Relaxed structures: Pmmn Cu3Sn(100) on Fm-3m Pt(111)

1 cell of Cu3Sn(100) on 4 of Pt(111), with [001] along [1-21]; the film is strained by +1.9% and +1.3% in the plane and −1.3% along its normal. The learned potential PET-MAD placed the film on the substrate, for up to three pairs of terminations. DFT then relaxed up to 6 Å on each side of the interface, with the rest of the substrate held and the rest of the film rigid, and the same atoms of each slab alone.

The interface (18 Cu, 24 Pt and 6 Sn atoms), relaxed in r2SCAN+rVV10:
48
Lattice="0 4.8199 0 -5.5655 0 0 0 0 38.4" pbc="T T F"
Pt -4.172 0.808 7.093
Pt -1.389 0.808 7.093
Pt -5.564 3.218 7.093
Pt -2.781 3.218 7.093
Pt -5.565 1.607 9.384
Pt -2.782 1.607 9.384
Pt -4.173 4.017 9.384
Pt -1.391 4.017 9.384
Pt -2.783 0 11.636
Pt 0 0 11.636
Pt -4.174 2.41 11.636
Pt -1.391 2.41 11.636
Pt -4.172 0.806 13.879
Pt -1.39 0.806 13.879
Pt -5.563 3.216 13.879
Pt -2.781 3.216 13.879
Pt -5.561 1.617 16.148
Pt -2.779 1.618 16.148
Pt -4.17 4.022 16.144
Pt -1.387 4.027 16.144
Pt -2.759 4.812 18.437
Pt -0.012 4.812 18.437
Pt -4.168 2.44 18.459
Pt -1.385 2.397 18.461
Cu -1.385 0.728 20.562
Sn -4.168 0.816 20.599
Cu -2.715 3.233 20.56
Cu -0.055 3.233 20.56
Cu -4.167 2.611 22.646
Sn -1.385 2.358 22.707
Cu -2.731 4.746 22.661
Cu -0.038 4.746 22.661
Cu -1.384 0.584 24.772
Sn -4.168 0.85 24.78
Cu -5.497 3.277 24.777
Cu -2.838 3.277 24.778
Sn -1.383 2.356 26.836
Cu -4.167 2.59 26.907
Cu -2.745 4.752 26.887
Cu -0.026 4.751 26.886
Cu -1.387 0.719 28.955
Sn -4.169 0.801 28.998
Cu -2.711 3.221 28.977
Cu -0.059 3.219 28.977
Cu -4.165 2.632 30.981
Cu -2.678 4.755 31.007
Cu -0.092 4.752 31.006
Sn -1.387 2.357 31.32

The strained slab of Pmmn Cu3Sn(100) alone (18 Cu and 6 Sn atoms), relaxed in r2SCAN+rVV10:
24
Lattice="0 4.8199 0 -5.5655 0 0 0 0 24" pbc="T T F"
Sn -4.173 0.851 6.492
Cu -1.39 0.561 6.823
Cu -5.481 3.276 6.804
Cu -2.865 3.276 6.804
Sn -1.39 2.371 8.811
Cu -5.492 4.8 8.84
Cu -2.853 4.799 8.841
Cu -4.173 2.492 8.854
Cu -1.39 0.585 10.914
Cu -5.515 3.277 10.93
Cu -2.83 3.278 10.931
Sn -4.173 0.86 11.002
Sn -1.389 2.356 13.009
Cu -4.172 2.589 13.08
Cu -2.75 4.751 13.06
Cu -0.031 4.75 13.059
Cu -1.392 0.719 15.129
Cu -2.716 3.22 15.15
Sn -4.174 0.8 15.171
Cu -0.064 3.219 15.15
Cu -4.17 2.632 17.154
Cu -2.683 4.755 17.18
Cu -0.098 4.751 17.179
Sn -1.393 2.356 17.493
